Relaxed surfaces of SnCoW2 (P4/nmm)

Miller indices refer to the conventional cell with roughly a = 3.2 Å, c = 12.7 Å. A slab's termination, or an adsorbate's site, needn't be the most stable one. Unless it was free, the lattice is the bulk crystal's, which may come from another functional.

A (001) slab (2 Co, 2 Sn and 4 W atoms, net moment 2.5 μB), relaxed in r2SCAN:
8
Lattice="3.1232 0 0 0 3.1232 0 0 0 25.7467" pbc="T T F"
Sn 2.342 2.342 7.349
Co 0.781 0.781 9.195
W 2.342 2.342 10.477
W 0.781 0.781 12.08
W 2.342 2.342 13.667
W 0.781 0.781 15.27
Co 2.342 2.342 16.552
Sn 0.781 0.781 18.398
